Relaxed structures from a DFT study of these cases:
- a 2-atom Sn cluster on bare GaN(10-10)
- a single Sn adatom on bare GaN(10-10)
- a 3-atom Sn cluster on bare GaN(10-10)
- a 4-atom Sn cluster on bare GaN(10-10)

They can include metastable forms and reference structures, such as a clean host or a free molecule. Learned potentials proposed many of the starting structures, and made any amorphous part.

A slab (Ga48N48Sn3), relaxed in r2SCAN+rVV10 with the first 48 atoms held:
99
Lattice="10.8451 0 0 -4.9375 9.0948 0 0 0 27.6" pbc="T T F"
N 8.517 0.959 2
N 0.464 2.475 2
N 3.256 3.991 2
N 6.048 5.507 2
N -2.005 7.022 2
N 0.787 8.538 2
Ga 1.319 0.9 2.248
Ga 4.111 2.416 2.248
Ga 6.903 3.932 2.248
Ga -1.15 5.448 2.248
Ga 1.642 6.964 2.248
Ga 4.434 8.479 2.248
Ga 6.825 0.746 2.797
Ga -1.228 2.262 2.797
Ga 1.564 3.778 2.797
Ga 4.356 5.293 2.797
Ga -3.697 6.809 2.797
Ga -0.904 8.325 2.797
N 3.105 0.939 2.882
N 5.898 2.455 2.882
N -2.156 3.97 2.882
N 0.637 5.486 2.882
N 3.429 7.002 2.882
N -4.624 8.518 2.882
N 7.118 0.207 4.729
N -0.935 1.723 4.729
N 1.857 3.238 4.729
N 4.649 4.754 4.729
N -3.404 6.27 4.729
N -0.612 7.786 4.729
Ga -0.011 0.02 4.779
Ga 2.781 1.536 4.779
Ga 5.573 3.052 4.779
Ga -2.48 4.567 4.779
Ga 0.312 6.083 4.779
Ga 3.105 7.599 4.779
N 1.699 0.199 5.649
Ga 8.215 1.514 5.622
N 4.491 1.715 5.649
Ga 0.162 3.03 5.622
N 7.284 3.231 5.649
Ga 2.955 4.546 5.622
N -0.77 4.747 5.649
Ga 5.747 6.062 5.622
N 2.023 6.263 5.649
Ga -2.306 7.578 5.622
N 4.815 7.778 5.649
Ga 0.486 9.093 5.622
Ga 1.399 0.767 7.486
N 8.514 0.96 7.483
Ga 4.192 2.279 7.504
N 0.464 2.477 7.482
Ga 6.978 3.792 7.509
N 3.262 3.999 7.498
Ga -1.073 5.309 7.509
N 6.048 5.505 7.473
Ga 1.712 6.821 7.504
N -2.004 7.022 7.473
Ga 4.502 8.339 7.486
N 0.777 8.538 7.497
Ga 6.803 0.787 8.361
N 3.09 0.953 8.386
Ga -1.25 2.305 8.36
N 5.877 2.487 8.41
Ga 1.541 3.819 8.361
N -2.171 3.998 8.393
Ga 4.372 5.322 8.393
N 0.62 5.522 8.411
Ga -3.701 6.817 8.372
N 3.424 7.023 8.386
Ga -0.935 8.327 8.394
N -4.632 8.531 8.359
N -0.916 1.686 10.229
N 1.873 3.213 10.247
N -3.395 6.256 10.2
Ga 5.915 9.077 10.186
N 7.129 0.178 10.251
Ga 2.829 1.523 10.252
Ga -2.463 4.54 10.322
N 4.688 4.755 10.296
Ga 3.088 7.55 10.252
N -0.632 7.755 10.298
Ga 5.594 3.023 10.353
Ga 0.325 6.048 10.355
Ga 5.343 0.126 10.895
Ga 2.894 4.681 10.894
Ga 8.162 1.626 10.967
Ga 0.103 3.131 10.98
N 1.697 0.205 11.068
N 4.479 1.707 11.134
N 7.299 3.214 11.111
N -0.763 4.721 11.112
N 2.037 6.265 11.134
N 4.809 7.779 11.065
Ga 5.78 6.105 11.175
Ga -2.358 7.576 11.174
Sn 1.273 0.777 13.135
Sn 4.558 8.404 13.145
Sn -3.702 6.852 13.545

A slab (Ga48N48Sn3), relaxed in r2SCAN+rVV10 with the first 48 atoms held:
99
Lattice="10.8451 0 0 -4.9375 9.0948 0 0 0 27.6" pbc="T T F"
N 8.517 0.959 2
N 0.464 2.475 2
N 3.256 3.991 2
N 6.048 5.507 2
N -2.005 7.022 2
N 0.787 8.538 2
Ga 1.319 0.9 2.248
Ga 4.111 2.416 2.248
Ga 6.903 3.932 2.248
Ga -1.15 5.448 2.248
Ga 1.642 6.964 2.248
Ga 4.434 8.479 2.248
Ga 6.825 0.746 2.797
Ga -1.228 2.262 2.797
Ga 1.564 3.778 2.797
Ga 4.356 5.293 2.797
Ga -3.697 6.809 2.797
Ga -0.904 8.325 2.797
N 3.105 0.939 2.882
N 5.898 2.455 2.882
N -2.156 3.97 2.882
N 0.637 5.486 2.882
N 3.429 7.002 2.882
N -4.624 8.518 2.882
N 7.118 0.207 4.729
N -0.935 1.723 4.729
N 1.857 3.238 4.729
N 4.649 4.754 4.729
N -3.404 6.27 4.729
N -0.612 7.786 4.729
Ga -0.011 0.02 4.779
Ga 2.781 1.536 4.779
Ga 5.573 3.052 4.779
Ga -2.48 4.567 4.779
Ga 0.312 6.083 4.779
Ga 3.105 7.599 4.779
N 1.699 0.199 5.649
Ga 8.215 1.514 5.622
N 4.491 1.715 5.649
Ga 0.162 3.03 5.622
N 7.284 3.231 5.649
Ga 2.955 4.546 5.622
N -0.77 4.747 5.649
Ga 5.747 6.062 5.622
N 2.023 6.263 5.649
Ga -2.306 7.578 5.622
N 4.815 7.778 5.649
Ga 0.486 9.093 5.622
Ga 1.396 0.773 7.492
N 8.514 0.966 7.473
Ga 4.185 2.269 7.511
N 0.457 2.475 7.476
Ga 6.986 3.779 7.513
N 3.24 3.981 7.485
Ga -1.068 5.305 7.511
N 6.051 5.502 7.483
Ga 1.707 6.83 7.492
N -1.988 7.031 7.485
Ga 4.501 8.357 7.483
N 0.791 8.544 7.475
Ga 4.346 5.291 8.338
Ga -3.689 6.817 8.338
Ga 6.804 0.794 8.391
N 3.075 0.955 8.419
Ga 9.588 2.305 8.392
N 5.868 2.493 8.401
Ga 1.525 3.788 8.387
N -2.172 4.016 8.401
N 0.639 5.521 8.419
N 3.427 7.006 8.38
Ga -0.892 8.364 8.386
N 6.218 8.521 8.381
Ga -0.016 0.047 10.193
N 7.113 0.2 10.199
N -0.927 1.723 10.2
Ga 3.084 7.617 10.193
Ga 2.851 1.534 10.313
N 1.866 3.221 10.262
N 4.663 4.723 10.265
Ga 0.276 6.024 10.312
N -3.384 6.242 10.265
N -0.602 7.77 10.263
Ga 5.627 2.956 10.355
Ga 8.417 4.47 10.356
Ga 2.887 4.652 10.894
Ga 5.691 6.164 10.871
Ga -2.358 7.693 10.895
N 7.305 3.191 11.131
N 4.809 7.787 11.097
Ga 5.426 0.061 11.21
N 1.662 0.202 11.18
Ga 8.193 1.554 11.183
N 4.502 1.678 11.153
Ga 0.11 3.062 11.212
N -0.743 4.718 11.152
N 2.041 6.295 11.181
Sn 4.263 8.789 13.015
Sn 0.95 1.107 13.121
Sn 1.667 7.382 13.122

A slab (Ga48N48Sn3), relaxed in r2SCAN+rVV10 with the first 48 atoms held:
99
Lattice="10.8451 0 0 -4.9375 9.0948 0 0 0 27.6" pbc="T T F"
N 8.517 0.959 2
N 0.464 2.475 2
N 3.256 3.991 2
N 6.048 5.507 2
N -2.005 7.022 2
N 0.787 8.538 2
Ga 1.319 0.9 2.248
Ga 4.111 2.416 2.248
Ga 6.903 3.932 2.248
Ga -1.15 5.448 2.248
Ga 1.642 6.964 2.248
Ga 4.434 8.479 2.248
Ga 6.825 0.746 2.797
Ga -1.228 2.262 2.797
Ga 1.564 3.778 2.797
Ga 4.356 5.293 2.797
Ga -3.697 6.809 2.797
Ga -0.904 8.325 2.797
N 3.105 0.939 2.882
N 5.898 2.455 2.882
N -2.156 3.97 2.882
N 0.637 5.486 2.882
N 3.429 7.002 2.882
N -4.624 8.518 2.882
N 7.118 0.207 4.729
N -0.935 1.723 4.729
N 1.857 3.238 4.729
N 4.649 4.754 4.729
N -3.404 6.27 4.729
N -0.612 7.786 4.729
Ga -0.011 0.02 4.779
Ga 2.781 1.536 4.779
Ga 5.573 3.052 4.779
Ga -2.48 4.567 4.779
Ga 0.312 6.083 4.779
Ga 3.105 7.599 4.779
N 1.699 0.199 5.649
Ga 8.215 1.514 5.622
N 4.491 1.715 5.649
Ga 0.162 3.03 5.622
N 7.284 3.231 5.649
Ga 2.955 4.546 5.622
N -0.77 4.747 5.649
Ga 5.747 6.062 5.622
N 2.023 6.263 5.649
Ga -2.306 7.578 5.622
N 4.815 7.778 5.649
Ga 0.486 9.093 5.622
Ga 1.393 0.758 7.505
N 8.511 0.959 7.479
Ga 4.186 2.264 7.507
N 0.444 2.466 7.492
Ga 6.99 3.785 7.508
N 3.25 3.983 7.479
Ga -1.072 5.308 7.505
N 6.059 5.508 7.479
Ga 1.712 6.833 7.491
N -1.987 7.035 7.493
Ga 4.506 8.351 7.492
N 0.79 8.543 7.479
Ga 1.54 3.796 8.347
Ga 4.351 5.307 8.332
Ga 6.802 0.789 8.388
N 3.081 0.96 8.397
Ga 9.571 2.278 8.399
N 5.879 2.488 8.376
N -2.159 4.001 8.397
N 0.636 5.517 8.402
Ga -3.698 6.839 8.351
N 3.424 7.009 8.378
Ga -0.893 8.373 8.399
N 6.195 8.535 8.402
N 7.128 0.188 10.208
N 1.858 3.197 10.243
N 4.669 4.718 10.221
N -3.369 6.248 10.246
Ga 3.098 7.613 10.211
Ga 0.021 0.025 10.284
Ga 2.816 1.483 10.329
N 9.889 1.69 10.295
Ga 5.613 2.974 10.31
Ga 8.391 4.51 10.328
Ga 0.29 6.059 10.283
N -0.572 7.786 10.296
Ga 0.073 3.155 10.897
Ga 2.923 4.593 10.894
Ga 5.728 6.112 10.906
Ga -2.361 7.722 10.898
N 1.685 0.191 11.137
N 4.484 1.718 11.099
N 7.282 3.241 11.092
N -0.755 4.753 11.136
N 2.05 6.245 11.09
N 4.813 7.745 11.087
Ga 5.414 0.115 11.194
Ga 8.124 1.59 11.195
Sn 2.003 6.357 13.298
Sn 4.745 7.795 13.297
Sn 7.116 0.247 13.459

A slab (Ga48N48Sn3), relaxed in r2SCAN+rVV10 with the first 48 atoms held:
99
Lattice="10.8451 0 0 -4.9375 9.0948 0 0 0 27.6" pbc="T T F"
N 8.517 0.959 2
N 0.464 2.475 2
N 3.256 3.991 2
N 6.048 5.507 2
N -2.005 7.022 2
N 0.787 8.538 2
Ga 1.319 0.9 2.248
Ga 4.111 2.416 2.248
Ga 6.903 3.932 2.248
Ga -1.15 5.448 2.248
Ga 1.642 6.964 2.248
Ga 4.434 8.479 2.248
Ga 6.825 0.746 2.797
Ga -1.228 2.262 2.797
Ga 1.564 3.778 2.797
Ga 4.356 5.293 2.797
Ga -3.697 6.809 2.797
Ga -0.904 8.325 2.797
N 3.105 0.939 2.882
N 5.898 2.455 2.882
N -2.156 3.97 2.882
N 0.637 5.486 2.882
N 3.429 7.002 2.882
N -4.624 8.518 2.882
N 7.118 0.207 4.729
N -0.935 1.723 4.729
N 1.857 3.238 4.729
N 4.649 4.754 4.729
N -3.404 6.27 4.729
N -0.612 7.786 4.729
Ga -0.011 0.02 4.779
Ga 2.781 1.536 4.779
Ga 5.573 3.052 4.779
Ga -2.48 4.567 4.779
Ga 0.312 6.083 4.779
Ga 3.105 7.599 4.779
N 1.699 0.199 5.649
Ga 8.215 1.514 5.622
N 4.491 1.715 5.649
Ga 0.162 3.03 5.622
N 7.284 3.231 5.649
Ga 2.955 4.546 5.622
N -0.77 4.747 5.649
Ga 5.747 6.062 5.622
N 2.023 6.263 5.649
Ga -2.306 7.578 5.622
N 4.815 7.778 5.649
Ga 0.486 9.093 5.622
Ga 1.401 0.763 7.5
N 8.517 0.96 7.478
Ga 4.188 2.275 7.513
N 0.457 2.473 7.486
Ga 6.981 3.788 7.509
N 3.26 3.994 7.486
Ga -1.074 5.306 7.513
N 6.051 5.502 7.474
Ga 1.712 6.82 7.5
N -2.01 7.021 7.486
Ga 4.508 8.344 7.487
N 0.792 8.542 7.486
Ga 6.814 0.796 8.368
N 3.087 0.964 8.409
Ga 9.581 2.298 8.368
N 5.879 2.489 8.407
Ga 1.549 3.808 8.35
N -2.174 4.004 8.407
Ga 4.366 5.314 8.376
N 0.626 5.515 8.409
Ga 7.126 6.812 8.376
N 3.428 7.021 8.377
Ga -0.922 8.355 8.35
N 6.206 8.528 8.377
Ga 0.037 0.02 10.223
N 7.132 0.187 10.235
N 9.919 1.7 10.235
Ga 3.078 7.559 10.223
Ga 2.799 1.506 10.344
Ga 5.61 3.02 10.347
N 1.875 3.218 10.256
Ga 8.372 4.52 10.347
N 4.677 4.748 10.257
Ga 0.328 6.052 10.344
N 7.431 6.243 10.257
N -0.604 7.76 10.256
Ga 5.35 0.144 10.874
Ga 0.081 3.171 10.873
Ga 2.893 4.691 10.879
Ga -2.394 7.708 10.88
N 1.678 0.195 11.132
Ga 8.174 1.59 11.116
N 4.491 1.716 11.138
N 7.297 3.206 11.144
N -0.77 4.748 11.138
N 2.038 6.278 11.132
N 4.805 7.797 11.077
Ga 5.732 6.09 11.17
Sn 4.305 8.719 12.972
Sn 5.683 6.186 13.841
Sn 4.774 7.865 15.698

A slab (Ga48N48Sn3, net moment 2 μB), relaxed in r2SCAN+rVV10 with the first 48 atoms held:
99
Lattice="10.8451 0 0 -4.9375 9.0948 0 0 0 27.6" pbc="T T F"
N 8.517 0.959 2
N 0.464 2.475 2
N 3.256 3.991 2
N 6.048 5.507 2
N -2.005 7.022 2
N 0.787 8.538 2
Ga 1.319 0.9 2.248
Ga 4.111 2.416 2.248
Ga 6.903 3.932 2.248
Ga -1.15 5.448 2.248
Ga 1.642 6.964 2.248
Ga 4.434 8.479 2.248
Ga 6.825 0.746 2.797
Ga -1.228 2.262 2.797
Ga 1.564 3.778 2.797
Ga 4.356 5.293 2.797
Ga -3.697 6.809 2.797
Ga -0.904 8.325 2.797
N 3.105 0.939 2.882
N 5.898 2.455 2.882
N -2.156 3.97 2.882
N 0.637 5.486 2.882
N 3.429 7.002 2.882
N -4.624 8.518 2.882
N 7.118 0.207 4.729
N -0.935 1.723 4.729
N 1.857 3.238 4.729
N 4.649 4.754 4.729
N -3.404 6.27 4.729
N -0.612 7.786 4.729
Ga -0.011 0.02 4.779
Ga 2.781 1.536 4.779
Ga 5.573 3.052 4.779
Ga -2.48 4.567 4.779
Ga 0.312 6.083 4.779
Ga 3.105 7.599 4.779
N 1.699 0.199 5.649
Ga 8.215 1.514 5.622
N 4.491 1.715 5.649
Ga 0.162 3.03 5.622
N 7.284 3.231 5.649
Ga 2.955 4.546 5.622
N -0.77 4.747 5.649
Ga 5.747 6.062 5.622
N 2.023 6.263 5.649
Ga -2.306 7.578 5.622
N 4.815 7.778 5.649
Ga 0.486 9.093 5.622
Ga 1.394 0.757 7.508
N 8.52 0.955 7.485
Ga 4.19 2.271 7.511
N 0.47 2.479 7.482
Ga 6.977 3.8 7.504
N 3.26 3.988 7.476
Ga -1.077 5.313 7.492
N 6.049 5.514 7.482
Ga 1.715 6.828 7.496
N -2.006 7.019 7.474
Ga 4.516 8.331 7.508
N 0.777 8.536 7.482
Ga 6.802 0.777 8.345
Ga -1.232 2.282 8.35
N 3.084 0.973 8.398
N 5.892 2.485 8.4
Ga 1.573 3.796 8.371
N -2.151 3.994 8.404
Ga 4.337 5.31 8.368
N 0.624 5.497 8.398
Ga -3.704 6.857 8.378
N 3.405 7.019 8.398
Ga -0.949 8.358 8.373
N 6.199 8.553 8.407
N 7.137 0.182 10.248
N 1.871 3.213 10.249
N 4.658 4.724 10.235
Ga 0.335 6.1 10.231
N -3.393 6.26 10.227
N -0.617 7.77 10.222
Ga 2.784 1.46 10.339
N -0.911 1.707 10.267
Ga 5.594 3.024 10.331
Ga 8.334 4.55 10.269
Ga 3.141 7.574 10.286
Ga -4.896 9.064 10.353
Ga 5.334 0.134 10.866
Ga 8.14 1.656 10.88
Ga 0.12 3.145 10.91
Ga 5.678 6.19 10.87
N 4.491 1.717 11.11
N 7.298 3.241 11.137
Ga 2.971 4.532 11.133
N 2.013 6.257 11.096
N 4.807 7.766 11.132
N 1.71 0.173 11.154
N -0.77 4.774 11.176
Ga -2.345 7.633 11.228
Sn -1.333 5.862 13.04
Sn 2.314 5.884 13.273
Sn 0.337 6.027 15.291

A slab (Ga48N48Sn3), relaxed in PBEsol with the first 48 atoms held:
99
Lattice="10.8451 0 0 -4.9375 9.0948 0 0 0 27.6" pbc="T T F"
N 8.517 0.959 2
N 0.464 2.475 2
N 3.256 3.991 2
N 6.048 5.507 2
N -2.005 7.022 2
N 0.787 8.538 2
Ga 1.319 0.9 2.248
Ga 4.111 2.416 2.248
Ga 6.903 3.932 2.248
Ga -1.15 5.448 2.248
Ga 1.642 6.964 2.248
Ga 4.434 8.479 2.248
Ga 6.825 0.746 2.797
Ga -1.228 2.262 2.797
Ga 1.564 3.778 2.797
Ga 4.356 5.293 2.797
Ga -3.697 6.809 2.797
Ga -0.904 8.325 2.797
N 3.105 0.939 2.882
N 5.898 2.455 2.882
N -2.156 3.97 2.882
N 0.637 5.486 2.882
N 3.429 7.002 2.882
N -4.624 8.518 2.882
N 7.118 0.207 4.729
N -0.935 1.723 4.729
N 1.857 3.238 4.729
N 4.649 4.754 4.729
N -3.404 6.27 4.729
N -0.612 7.786 4.729
Ga -0.011 0.02 4.779
Ga 2.781 1.536 4.779
Ga 5.573 3.052 4.779
Ga -2.48 4.567 4.779
Ga 0.312 6.083 4.779
Ga 3.105 7.599 4.779
N 1.699 0.199 5.649
Ga 8.215 1.514 5.622
N 4.491 1.715 5.649
Ga 0.162 3.03 5.622
N 7.284 3.231 5.649
Ga 2.955 4.546 5.622
N -0.77 4.747 5.649
Ga 5.747 6.062 5.622
N 2.023 6.263 5.649
Ga -2.306 7.578 5.622
N 4.815 7.778 5.649
Ga 0.486 9.093 5.622
Ga 1.4 0.77 7.499
N 8.513 0.965 7.47
Ga 4.181 2.268 7.516
N 0.463 2.475 7.477
Ga 6.986 3.78 7.516
N 3.235 3.98 7.491
Ga -1.065 5.309 7.516
N 6.05 5.502 7.486
Ga 1.707 6.824 7.499
N -1.984 7.034 7.491
Ga 4.501 8.356 7.488
N 0.787 8.539 7.477
Ga 4.343 5.291 8.345
Ga -3.687 6.819 8.345
Ga 6.799 0.788 8.382
N 3.076 0.955 8.435
Ga -1.25 2.306 8.382
N 5.867 2.492 8.407
Ga 1.523 3.785 8.411
N -2.171 4.016 8.407
N 0.639 5.52 8.436
N 3.427 7.008 8.392
Ga -0.888 8.364 8.411
N 6.216 8.522 8.392
Ga -0.007 0.046 10.212
N 7.113 0.2 10.194
N -0.927 1.723 10.194
Ga 3.081 7.611 10.212
Ga 2.854 1.531 10.339
N 1.855 3.212 10.29
N 4.658 4.719 10.274
Ga 0.277 6.019 10.34
N -3.38 6.243 10.274
N -0.589 7.773 10.291
Ga 5.606 2.952 10.358
Ga -2.414 4.485 10.359
Ga 2.877 4.65 10.909
Ga 5.692 6.161 10.871
Ga -2.352 7.699 10.909
Ga 8.173 1.592 11.054
N 7.296 3.208 11.132
N 4.811 7.786 11.125
N 1.66 0.202 11.204
N 4.506 1.674 11.183
N -0.743 4.711 11.183
N 2.042 6.297 11.204
Ga 5.45 0.054 11.289
Ga 0.101 3.038 11.288
Sn 4.261 8.8 13.018
Sn 0.937 1.096 13.168
Sn 1.687 7.39 13.169

A slab (Ga48N48Sn3), relaxed in rev-vdW-DF2 with the first 48 atoms held:
99
Lattice="10.8451 0 0 -4.9375 9.0948 0 0 0 27.6" pbc="T T F"
N 8.517 0.959 2
N 0.464 2.475 2
N 3.256 3.991 2
N 6.048 5.507 2
N -2.005 7.022 2
N 0.787 8.538 2
Ga 1.319 0.9 2.248
Ga 4.111 2.416 2.248
Ga 6.903 3.932 2.248
Ga -1.15 5.448 2.248
Ga 1.642 6.964 2.248
Ga 4.434 8.479 2.248
Ga 6.825 0.746 2.797
Ga -1.228 2.262 2.797
Ga 1.564 3.778 2.797
Ga 4.356 5.293 2.797
Ga -3.697 6.809 2.797
Ga -0.904 8.325 2.797
N 3.105 0.939 2.882
N 5.898 2.455 2.882
N -2.156 3.97 2.882
N 0.637 5.486 2.882
N 3.429 7.002 2.882
N -4.624 8.518 2.882
N 7.118 0.207 4.729
N -0.935 1.723 4.729
N 1.857 3.238 4.729
N 4.649 4.754 4.729
N -3.404 6.27 4.729
N -0.612 7.786 4.729
Ga -0.011 0.02 4.779
Ga 2.781 1.536 4.779
Ga 5.573 3.052 4.779
Ga -2.48 4.567 4.779
Ga 0.312 6.083 4.779
Ga 3.105 7.599 4.779
N 1.699 0.199 5.649
Ga 8.215 1.514 5.622
N 4.491 1.715 5.649
Ga 0.162 3.03 5.622
N 7.284 3.231 5.649
Ga 2.955 4.546 5.622
N -0.77 4.747 5.649
Ga 5.747 6.062 5.622
N 2.023 6.263 5.649
Ga -2.306 7.578 5.622
N 4.815 7.778 5.649
Ga 0.486 9.093 5.622
Ga 1.401 0.766 7.517
N 8.513 0.967 7.487
Ga 4.184 2.266 7.533
N 0.461 2.475 7.492
Ga 6.988 3.776 7.534
N 3.236 3.981 7.505
Ga -1.064 5.304 7.534
N 6.05 5.503 7.5
Ga 1.71 6.821 7.517
N -1.985 7.034 7.505
Ga 4.503 8.353 7.507
N 0.788 8.54 7.492
Ga 6.803 0.781 8.42
Ga -1.245 2.299 8.421
N 5.869 2.491 8.444
Ga 1.526 3.78 8.443
N -2.17 4.014 8.444
Ga 4.345 5.289 8.378
Ga -3.687 6.816 8.378
N 3.427 7.011 8.431
Ga -0.886 8.358 8.443
N 6.215 8.524 8.431
N 3.078 0.955 8.468
N 0.638 5.518 8.468
Ga -0.003 0.04 10.268
N 7.111 0.199 10.251
N -0.925 1.724 10.252
N 1.849 3.209 10.334
N 4.659 4.719 10.316
N -3.38 6.242 10.316
Ga 3.084 7.604 10.268
N -0.583 7.776 10.334
Ga 2.852 1.524 10.384
Ga 5.606 2.951 10.409
Ga -2.413 4.486 10.41
Ga 0.283 6.017 10.384
Ga 2.884 4.633 10.991
Ga 5.699 6.151 10.959
Ga -2.341 7.684 10.991
Ga 8.173 1.591 11.124
N 7.292 3.215 11.208
N 4.811 7.785 11.203
N 1.665 0.197 11.273
N 4.498 1.684 11.257
N -0.746 4.724 11.258
N 2.044 6.291 11.273
Ga 5.447 0.053 11.372
Ga 0.104 3.04 11.374
Sn 4.271 8.784 13.135
Sn 0.986 1.093 13.274
Sn 1.664 7.351 13.274

A slab (Ga48N48Sn3), relaxed in PBEsol with the first 48 atoms held:
99
Lattice="10.8451 0 0 -4.9375 9.0948 0 0 0 27.6" pbc="T T F"
N 8.517 0.959 2
N 0.464 2.475 2
N 3.256 3.991 2
N 6.048 5.507 2
N -2.005 7.022 2
N 0.787 8.538 2
Ga 1.319 0.9 2.248
Ga 4.111 2.416 2.248
Ga 6.903 3.932 2.248
Ga -1.15 5.448 2.248
Ga 1.642 6.964 2.248
Ga 4.434 8.479 2.248
Ga 6.825 0.746 2.797
Ga -1.228 2.262 2.797
Ga 1.564 3.778 2.797
Ga 4.356 5.293 2.797
Ga -3.697 6.809 2.797
Ga -0.904 8.325 2.797
N 3.105 0.939 2.882
N 5.898 2.455 2.882
N -2.156 3.97 2.882
N 0.637 5.486 2.882
N 3.429 7.002 2.882
N -4.624 8.518 2.882
N 7.118 0.207 4.729
N -0.935 1.723 4.729
N 1.857 3.238 4.729
N 4.649 4.754 4.729
N -3.404 6.27 4.729
N -0.612 7.786 4.729
Ga -0.011 0.02 4.779
Ga 2.781 1.536 4.779
Ga 5.573 3.052 4.779
Ga -2.48 4.567 4.779
Ga 0.312 6.083 4.779
Ga 3.105 7.599 4.779
N 1.699 0.199 5.649
Ga 8.215 1.514 5.622
N 4.491 1.715 5.649
Ga 0.162 3.03 5.622
N 7.284 3.231 5.649
Ga 2.955 4.546 5.622
N -0.77 4.747 5.649
Ga 5.747 6.062 5.622
N 2.023 6.263 5.649
Ga -2.306 7.578 5.622
N 4.815 7.778 5.649
Ga 0.486 9.093 5.622
Ga 1.4 0.763 7.504
N 8.516 0.961 7.481
Ga 4.189 2.274 7.516
N 0.457 2.473 7.489
Ga 6.981 3.788 7.513
N 3.261 3.995 7.489
Ga -1.074 5.306 7.516
N 6.05 5.503 7.478
Ga 1.713 6.82 7.504
N -2.011 7.021 7.489
Ga 4.507 8.344 7.491
N 0.792 8.543 7.489
Ga 6.814 0.796 8.376
N 3.087 0.964 8.417
Ga 9.581 2.298 8.376
N 5.879 2.49 8.415
Ga 1.55 3.808 8.358
N -2.175 4.005 8.416
Ga 4.366 5.313 8.385
N 0.625 5.516 8.417
Ga 7.126 6.812 8.385
N 3.428 7.022 8.387
Ga -0.922 8.354 8.359
N 6.204 8.529 8.387
Ga 0.037 0.022 10.235
N 7.132 0.19 10.246
N 9.916 1.701 10.246
Ga 3.076 7.56 10.235
N 1.876 3.218 10.266
N 4.68 4.749 10.268
N 7.429 6.241 10.268
N -0.605 7.759 10.267
Ga 2.8 1.506 10.353
Ga 5.61 3.019 10.357
Ga 8.373 4.519 10.357
Ga 0.327 6.051 10.353
Ga 5.346 0.149 10.878
Ga 0.079 3.176 10.878
Ga 2.892 4.696 10.885
Ga -2.398 7.712 10.886
Ga 8.173 1.593 11.13
N 4.806 7.795 11.087
N 1.677 0.201 11.153
N 4.489 1.721 11.159
N 7.295 3.21 11.167
N -0.773 4.752 11.159
Ga 5.732 6.09 11.187
N 2.034 6.282 11.153
Sn 4.3 8.727 12.982
Sn 5.672 6.202 13.861
Sn 4.759 7.889 15.712

A slab (Ga48N48Sn3), relaxed in rev-vdW-DF2 with the first 48 atoms held:
99
Lattice="10.8451 0 0 -4.9375 9.0948 0 0 0 27.6" pbc="T T F"
N 8.517 0.959 2
N 0.464 2.475 2
N 3.256 3.991 2
N 6.048 5.507 2
N -2.005 7.022 2
N 0.787 8.538 2
Ga 1.319 0.9 2.248
Ga 4.111 2.416 2.248
Ga 6.903 3.932 2.248
Ga -1.15 5.448 2.248
Ga 1.642 6.964 2.248
Ga 4.434 8.479 2.248
Ga 6.825 0.746 2.797
Ga -1.228 2.262 2.797
Ga 1.564 3.778 2.797
Ga 4.356 5.293 2.797
Ga -3.697 6.809 2.797
Ga -0.904 8.325 2.797
N 3.105 0.939 2.882
N 5.898 2.455 2.882
N -2.156 3.97 2.882
N 0.637 5.486 2.882
N 3.429 7.002 2.882
N -4.624 8.518 2.882
N 7.118 0.207 4.729
N -0.935 1.723 4.729
N 1.857 3.238 4.729
N 4.649 4.754 4.729
N -3.404 6.27 4.729
N -0.612 7.786 4.729
Ga -0.011 0.02 4.779
Ga 2.781 1.536 4.779
Ga 5.573 3.052 4.779
Ga -2.48 4.567 4.779
Ga 0.312 6.083 4.779
Ga 3.105 7.599 4.779
N 1.699 0.199 5.649
Ga 8.215 1.514 5.622
N 4.491 1.715 5.649
Ga 0.162 3.03 5.622
N 7.284 3.231 5.649
Ga 2.955 4.546 5.622
N -0.77 4.747 5.649
Ga 5.747 6.062 5.622
N 2.023 6.263 5.649
Ga -2.306 7.578 5.622
N 4.815 7.778 5.649
Ga 0.486 9.093 5.622
Ga 1.403 0.76 7.522
N 8.516 0.96 7.496
Ga 4.19 2.271 7.535
N 0.457 2.474 7.504
Ga 6.983 3.784 7.532
N 3.26 3.995 7.503
Ga -1.072 5.302 7.535
N 6.05 5.503 7.492
Ga 1.714 6.817 7.522
N -2.011 7.021 7.503
Ga 4.51 8.34 7.509
N 0.791 8.543 7.504
Ga 6.817 0.79 8.41
Ga 9.584 2.293 8.41
Ga 1.552 3.804 8.392
Ga 4.368 5.309 8.418
Ga 7.129 6.808 8.418
N 3.426 7.021 8.423
Ga -0.92 8.35 8.392
N 6.206 8.53 8.423
N 3.087 0.965 8.457
N 5.879 2.489 8.454
N -2.175 4.005 8.454
N 0.624 5.516 8.457
Ga 0.037 0.012 10.287
N 7.135 0.187 10.292
N 9.918 1.697 10.292
N 1.875 3.217 10.311
N 4.679 4.746 10.313
N 7.432 6.241 10.313
Ga 3.086 7.554 10.287
N -0.605 7.759 10.311
Ga 2.801 1.502 10.41
Ga 5.611 3.015 10.41
Ga 8.375 4.516 10.41
Ga 0.33 6.048 10.409
Ga 5.354 0.138 10.965
Ga 0.083 3.165 10.965
Ga 2.896 4.688 10.971
Ga -2.393 7.704 10.971
N 1.672 0.202 11.231
Ga 8.176 1.587 11.206
N 4.489 1.72 11.239
N 7.293 3.214 11.245
N -0.773 4.751 11.239
N 2.035 6.287 11.231
N 4.809 7.79 11.166
Ga 5.739 6.077 11.26
Sn 4.304 8.719 13.083
Sn 5.703 6.145 13.954
Sn 4.783 7.842 15.837
